Relaxed structures: ZnTe/ZnS0.3125Te0.6875 on InP(001)

Each layer is strained to the substrate's lattice, and an alloy is one quasirandom cell.

A superlattice of the two layers (S9Te39Zn48), relaxed in r2SCAN:
96
Lattice="8.3226 0 0 0 8.3226 0 0 0 36.399" pbc="T T T"
Zn 0.031 4.185 0.604
Zn 4.132 4.347 0.713
Zn 0.019 8.309 0.662
Zn 4.165 8.162 0.794
Te 6.271 4.198 2.226
Te 2.054 4.198 2.278
Te 2.059 8.298 2.315
Te 6.286 8.294 2.298
Zn 2.102 2.097 3.84
Zn 6.261 2.104 3.814
Zn 2.048 6.236 3.904
Zn 6.285 6.224 3.887
Te 0.013 2.092 5.427
Te 4.187 2.088 5.42
Te 4.173 6.239 5.438
Te 0.003 6.235 5.508
Zn 0.019 0.027 7.041
Zn 4.184 0.008 7.017
Zn 4.186 4.157 7.021
Zn 0.022 4.138 7.059
Te 2.105 0.005 8.623
Te 6.256 0.004 8.621
Te 2.111 4.153 8.621
Te 6.254 4.154 8.623
Zn 2.1 2.084 10.217
Zn 6.257 2.079 10.211
Zn 2.1 6.234 10.207
Zn 6.26 6.239 10.202
Te 0.011 2.084 11.801
Te 4.181 2.089 11.799
Te 0.012 6.225 11.798
Te 4.181 6.231 11.798
Zn 4.171 0.002 13.365
Zn 4.184 4.155 13.405
Zn 8.302 4.154 13.414
Zn 0.012 8.313 13.371
Te 2.094 8.319 14.947
Te 6.244 0.006 14.951
Te 2.086 4.146 14.97
Te 6.235 4.149 15.034
Zn 2.105 6.239 16.528
Zn 6.223 2.034 16.605
Zn 2.072 2.062 16.551
Zn 6.216 6.281 16.566
Te 0.018 6.297 18.087
Te 0.01 2.035 18.159
Te 4.122 2.016 18.176
Te 4.137 6.271 18.167
Zn 8.306 4.203 19.599
Zn 4.139 4.141 19.675
Zn 0.141 8.285 19.798
Zn 3.987 8.301 19.86
Te 2.03 4.186 21.193
Te 6.259 4.191 21.204
S 2.034 8.283 21.239
Te 6.259 8.292 21.259
Zn 1.927 1.938 22.563
Zn 6.431 2.107 22.744
Zn 2.051 6.364 22.686
Zn 6.249 6.217 22.859
S 0.07 2.086 24.036
Te 4.116 2.092 24.009
S 0.048 6.235 24.027
S 4.092 6.225 24.011
Zn 0.021 8.31 25.224
Zn 0.141 4.185 25.338
Zn 4.133 8.157 25.332
Zn 3.988 4.312 25.431
S 2.044 4.195 26.802
Te 6.25 4.186 26.832
Te 6.261 8.303 26.814
Te 2.049 8.315 26.853
Zn 2.057 2.275 28.216
Zn 2.055 6.076 28.233
Zn 6.218 2.062 28.393
Zn 6.251 6.267 28.423
Te 0.038 2.08 29.9
Te 4.082 2.072 29.903
Te 4.095 6.245 29.906
Te 0.056 6.251 29.896
Zn 8.302 4.185 31.431
Zn 4.143 4.152 31.462
Zn 0.197 8.302 31.517
Zn 3.953 8.319 31.556
Te 6.261 8.301 32.909
Te 2.043 4.185 33.005
Te 6.248 4.188 33.006
S 2.048 8.299 32.997
Zn 1.937 1.93 34.357
Zn 6.422 2.049 34.476
Zn 2.059 6.385 34.463
Zn 6.248 6.283 34.577
S 0.045 2.043 35.79
Te 4.145 2.055 35.792
S 0.024 6.285 35.772
S 4.13 6.292 35.761
